Relaxed structures from a DFT study of RhO adsorbed on Rh(111)

They can include metastable forms and reference structures, such as a clean host or a free molecule. Learned potentials proposed many of the starting structures, and made any amorphous part.

A slab (ORh65), relaxed in rev-vdW-DF2 with the first 32 atoms held:
66
Lattice="10.7803 0 0 -5.3901 9.336 0 0 0 22.5" pbc="T T F"
Rh 0 1.556 6
Rh 2.695 1.556 6
Rh 5.39 1.556 6
Rh 8.085 1.556 6
Rh -1.347 3.89 6
Rh 1.347 3.89 6
Rh 4.043 3.89 6
Rh 6.738 3.89 6
Rh -2.695 6.224 6
Rh 0 6.224 6
Rh 2.695 6.224 6
Rh 5.39 6.224 6
Rh -4.043 8.558 6
Rh -1.348 8.558 6
Rh 1.348 8.558 6
Rh 4.043 8.558 6
Rh 1.347 0.778 8.2
Rh 4.043 0.778 8.2
Rh 6.738 0.778 8.2
Rh 9.433 0.778 8.2
Rh 0 3.112 8.2
Rh 2.695 3.112 8.2
Rh 5.39 3.112 8.2
Rh 8.085 3.112 8.2
Rh -1.347 5.446 8.2
Rh 1.347 5.446 8.2
Rh 4.043 5.446 8.2
Rh 6.738 5.446 8.2
Rh -2.695 7.78 8.2
Rh 0 7.78 8.2
Rh 2.695 7.78 8.2
Rh 5.39 7.78 8.2
Rh 5.375 0.002 10.37
Rh 8.066 -0.001 10.381
Rh -1.343 2.335 10.362
Rh 1.37 2.318 10.4
Rh 4.032 2.332 10.373
Rh 6.743 2.335 10.36
Rh -2.69 4.674 10.356
Rh 0.004 4.669 10.37
Rh 2.691 4.673 10.367
Rh 5.385 4.673 10.358
Rh -1.352 7.018 10.386
Rh 1.337 7.008 10.364
Rh 4.033 7.005 10.364
Rh 6.734 7.005 10.363
Rh -2.698 9.334 10.364
Rh 5.384 9.335 10.367
Rh -0.012 1.562 12.537
Rh 8.09 1.562 12.547
Rh 5.431 1.689 12.494
Rh -1.342 3.891 12.53
Rh 1.357 3.876 12.537
Rh 4.03 3.93 12.528
Rh 6.751 3.918 12.524
Rh -2.71 6.205 12.524
Rh -0.005 6.221 12.534
Rh 2.675 6.234 12.536
Rh 5.376 6.225 12.53
Rh -4.106 8.539 12.524
Rh 4.029 8.561 12.539
Rh -1.402 8.495 12.638
Rh 1.376 8.55 12.583
Rh 2.708 1.551 12.667
O 3.459 0.357 14.147
Rh 5.396 0.309 14.49

A slab (ORh65), relaxed in rev-vdW-DF2 with the first 32 atoms held:
66
Lattice="10.7803 0 0 -5.3901 9.336 0 0 0 22.5" pbc="T T F"
Rh 0 1.556 6
Rh 2.695 1.556 6
Rh 5.39 1.556 6
Rh 8.085 1.556 6
Rh -1.347 3.89 6
Rh 1.347 3.89 6
Rh 4.043 3.89 6
Rh 6.738 3.89 6
Rh -2.695 6.224 6
Rh 0 6.224 6
Rh 2.695 6.224 6
Rh 5.39 6.224 6
Rh -4.043 8.558 6
Rh -1.348 8.558 6
Rh 1.348 8.558 6
Rh 4.043 8.558 6
Rh 1.347 0.778 8.2
Rh 4.043 0.778 8.2
Rh 6.738 0.778 8.2
Rh 9.433 0.778 8.2
Rh 0 3.112 8.2
Rh 2.695 3.112 8.2
Rh 5.39 3.112 8.2
Rh 8.085 3.112 8.2
Rh -1.347 5.446 8.2
Rh 1.347 5.446 8.2
Rh 4.043 5.446 8.2
Rh 6.738 5.446 8.2
Rh -2.695 7.78 8.2
Rh 0 7.78 8.2
Rh 2.695 7.78 8.2
Rh 5.39 7.78 8.2
Rh 5.373 0.001 10.381
Rh 8.081 0.003 10.369
Rh -1.331 2.334 10.373
Rh 1.355 2.327 10.388
Rh 4.031 2.329 10.381
Rh 6.734 2.333 10.367
Rh -2.686 4.674 10.357
Rh 0.003 4.678 10.37
Rh 2.692 4.674 10.367
Rh 5.388 4.672 10.356
Rh -4.043 7.002 10.358
Rh -1.35 7.029 10.392
Rh 1.341 7.012 10.367
Rh 4.035 7.01 10.369
Rh -2.707 9.335 10.357
Rh 5.388 9.335 10.361
Rh 5.444 1.589 12.528
Rh 8.095 1.571 12.532
Rh -1.342 3.899 12.533
Rh 1.345 3.917 12.54
Rh 4.057 3.935 12.527
Rh 6.748 3.905 12.524
Rh -2.7 6.218 12.524
Rh 2.684 6.235 12.537
Rh 5.387 6.219 12.525
Rh -0.013 6.258 12.539
Rh -4.106 8.486 12.511
Rh 1.352 8.564 12.541
Rh 4.014 8.568 12.549
Rh -0.023 1.577 12.579
Rh 2.732 1.634 12.611
Rh -1.377 8.574 12.662
O 3.346 0.506 14.136
Rh 1.419 0.53 14.523

A slab (ORh65), relaxed in rev-vdW-DF2 with the first 32 atoms held:
66
Lattice="10.7803 0 0 -5.3901 9.336 0 0 0 22.5" pbc="T T F"
Rh 0 1.556 6
Rh 2.695 1.556 6
Rh 5.39 1.556 6
Rh 8.085 1.556 6
Rh -1.347 3.89 6
Rh 1.347 3.89 6
Rh 4.043 3.89 6
Rh 6.738 3.89 6
Rh -2.695 6.224 6
Rh 0 6.224 6
Rh 2.695 6.224 6
Rh 5.39 6.224 6
Rh -4.043 8.558 6
Rh -1.348 8.558 6
Rh 1.348 8.558 6
Rh 4.043 8.558 6
Rh 1.347 0.778 8.2
Rh 4.043 0.778 8.2
Rh 6.738 0.778 8.2
Rh 9.433 0.778 8.2
Rh 0 3.112 8.2
Rh 2.695 3.112 8.2
Rh 5.39 3.112 8.2
Rh 8.085 3.112 8.2
Rh -1.347 5.446 8.2
Rh 1.347 5.446 8.2
Rh 4.043 5.446 8.2
Rh 6.738 5.446 8.2
Rh -2.695 7.78 8.2
Rh 0 7.78 8.2
Rh 2.695 7.78 8.2
Rh 5.39 7.78 8.2
Rh 5.376 0 10.363
Rh 1.343 2.333 10.363
Rh 4.034 2.33 10.364
Rh 6.733 2.337 10.36
Rh 9.43 2.328 10.365
Rh -0.005 4.666 10.363
Rh 2.691 4.666 10.363
Rh 5.389 4.672 10.374
Rh 8.079 4.671 10.37
Rh -1.358 7.004 10.365
Rh 1.342 7.004 10.364
Rh 4.044 7.002 10.364
Rh 6.732 7.008 10.382
Rh -5.374 9.32 10.4
Rh -2.721 9.321 10.402
Rh 2.701 9.334 10.363
Rh -0.016 1.576 12.534
Rh 2.695 1.573 12.533
Rh 5.391 1.559 12.527
Rh 8.068 1.561 12.53
Rh -1.346 3.868 12.539
Rh 1.342 3.891 12.532
Rh 4.026 3.874 12.54
Rh 0.004 6.228 12.528
Rh 2.678 6.225 12.525
Rh -1.33 8.558 12.529
Rh 1.338 8.564 12.528
Rh 4.008 8.559 12.529
Rh 6.733 3.9 12.561
Rh -2.624 6.177 12.552
Rh 5.308 6.185 12.552
Rh -4.051 8.611 12.687
O -4.051 8.108 14.52
Rh 6.73 6.263 14.572

A slab (ORh65), relaxed in rev-vdW-DF2 with the first 32 atoms held:
66
Lattice="10.7803 0 0 -5.3901 9.336 0 0 0 22.5" pbc="T T F"
Rh 0 1.556 6
Rh 2.695 1.556 6
Rh 5.39 1.556 6
Rh 8.085 1.556 6
Rh -1.347 3.89 6
Rh 1.347 3.89 6
Rh 4.043 3.89 6
Rh 6.738 3.89 6
Rh -2.695 6.224 6
Rh 0 6.224 6
Rh 2.695 6.224 6
Rh 5.39 6.224 6
Rh -4.043 8.558 6
Rh -1.348 8.558 6
Rh 1.348 8.558 6
Rh 4.043 8.558 6
Rh 1.347 0.778 8.2
Rh 4.043 0.778 8.2
Rh 6.738 0.778 8.2
Rh 9.433 0.778 8.2
Rh 0 3.112 8.2
Rh 2.695 3.112 8.2
Rh 5.39 3.112 8.2
Rh 8.085 3.112 8.2
Rh -1.347 5.446 8.2
Rh 1.347 5.446 8.2
Rh 4.043 5.446 8.2
Rh 6.738 5.446 8.2
Rh -2.695 7.78 8.2
Rh 0 7.78 8.2
Rh 2.695 7.78 8.2
Rh 5.39 7.78 8.2
Rh 2.699 0.012 10.379
Rh 5.381 0.011 10.373
Rh 8.081 0.002 10.364
Rh 10.776 0.003 10.364
Rh 1.351 2.339 10.373
Rh 4.035 2.338 10.372
Rh 6.723 2.337 10.373
Rh 9.428 2.337 10.367
Rh 0.002 4.667 10.366
Rh 2.693 4.662 10.373
Rh 5.382 4.659 10.379
Rh 8.072 4.668 10.368
Rh -1.354 7.013 10.368
Rh 1.342 7.005 10.367
Rh 4.038 7.004 10.364
Rh 6.73 7.006 10.367
Rh -0.021 1.561 12.535
Rh 8.094 1.565 12.535
Rh -1.359 3.898 12.532
Rh 1.317 3.908 12.542
Rh 6.745 3.901 12.544
Rh -2.701 6.228 12.532
Rh -0.013 6.23 12.532
Rh 2.68 6.24 12.535
Rh 5.388 6.237 12.536
Rh -1.353 8.546 12.544
Rh 1.344 8.547 12.535
Rh -4.055 8.553 12.536
Rh 4.037 8.561 12.531
Rh 2.603 1.517 12.562
Rh 5.475 1.507 12.562
Rh 4.03 3.989 12.562
Rh 4.042 2.335 14.374
O 4.04 2.336 16.067

A slab (ORh65), relaxed in rev-vdW-DF2 with the first 32 atoms held:
66
Lattice="10.7803 0 0 -5.3901 9.336 0 0 0 22.5" pbc="T T F"
Rh 0 1.556 6
Rh 2.695 1.556 6
Rh 5.39 1.556 6
Rh 8.085 1.556 6
Rh -1.347 3.89 6
Rh 1.347 3.89 6
Rh 4.043 3.89 6
Rh 6.738 3.89 6
Rh -2.695 6.224 6
Rh 0 6.224 6
Rh 2.695 6.224 6
Rh 5.39 6.224 6
Rh -4.043 8.558 6
Rh -1.348 8.558 6
Rh 1.348 8.558 6
Rh 4.043 8.558 6
Rh 1.347 0.778 8.2
Rh 4.043 0.778 8.2
Rh 6.738 0.778 8.2
Rh 9.433 0.778 8.2
Rh 0 3.112 8.2
Rh 2.695 3.112 8.2
Rh 5.39 3.112 8.2
Rh 8.085 3.112 8.2
Rh -1.347 5.446 8.2
Rh 1.347 5.446 8.2
Rh 4.043 5.446 8.2
Rh 6.738 5.446 8.2
Rh -2.695 7.78 8.2
Rh 0 7.78 8.2
Rh 2.695 7.78 8.2
Rh 5.39 7.78 8.2
Rh -0.004 0.005 10.364
Rh 2.688 0.023 10.395
Rh 5.382 0.002 10.365
Rh 8.083 0.002 10.362
Rh -1.35 2.338 10.363
Rh 1.35 2.336 10.371
Rh 4.041 2.335 10.357
Rh 6.732 2.34 10.366
Rh 0.006 4.665 10.37
Rh 2.695 4.665 10.371
Rh 5.367 4.663 10.395
Rh 8.07 4.672 10.37
Rh -1.358 7.013 10.37
Rh 1.343 7.003 10.362
Rh 4.037 7.003 10.364
Rh 6.73 7.006 10.362
Rh -0.049 1.544 12.53
Rh 5.491 1.498 12.507
Rh 8.1 1.561 12.535
Rh -1.362 3.901 12.527
Rh -2.707 6.231 12.534
Rh -0.017 6.231 12.527
Rh 5.387 6.235 12.533
Rh 2.681 6.273 12.53
Rh 1.351 8.543 12.534
Rh -4.053 8.556 12.533
Rh -1.351 8.572 12.55
Rh 4.047 8.556 12.532
Rh 2.651 1.537 12.62
Rh 1.276 3.931 12.596
Rh 4.036 3.941 12.617
Rh 6.723 3.885 12.551
O 2.719 3.1 13.949
Rh 4.386 2.152 14.554
